Relaxed crystal structures

CaPdAu (Pnma), relaxed in r2SCAN:
{"group": "Pnma", "cell": {"a": 7.111, "b": 4.508, "c": 7.962}, "sites": [["Ca", "4c", 0.0028, 0.25, 0.2027], ["Pd", "4c", 0.2993, 0.25, 0.9103], ["Au", "4c", 0.2028, 0.25, 0.588]]}

BaCaPt (Pnma), relaxed in PBEsol:
{"group": "Pnma", "cell": {"a": 8.128, "b": 4.654, "c": 9.297}, "sites": [["Ba", "4c", 0.029, 0.25, 0.173], ["Pt", "4c", 0.2774, 0.25, 0.8798], ["Ca", "4c", 0.1403, 0.25, 0.5644]]}

Ca2Cu (Pnma), relaxed in r2SCAN:
{"group": "Pnma", "cell": {"a": 6.095, "b": 4.143, "c": 14.52}, "sites": [["Ca", "4c", 0.8666, 0.25, 0.8359], ["Ca", "4c", 0.6368, 0.25, 0.0907], ["Cu", "4c", 0.104, 0.25, 0.0151]]}

BaCaPd (Pnma), relaxed in r2SCAN:
{"group": "Pnma", "cell": {"a": 6.078, "b": 4.476, "c": 16.356}, "sites": [["Ba", "4c", 0.8643, 0.25, 0.8423], ["Ca", "4c", 0.6445, 0.25, 0.0693], ["Pd", "4c", 0.1425, 0.25, 0.0185]]}

BaCaPd (Pnma), relaxed in r2SCAN:
{"group": "Pnma", "cell": {"a": 8.427, "b": 4.783, "c": 9.624}, "sites": [["Ba", "4c", 0.028, 0.25, 0.1743], ["Pd", "4c", 0.282, 0.25, 0.8834], ["Ca", "4c", 0.1399, 0.25, 0.5629]]}
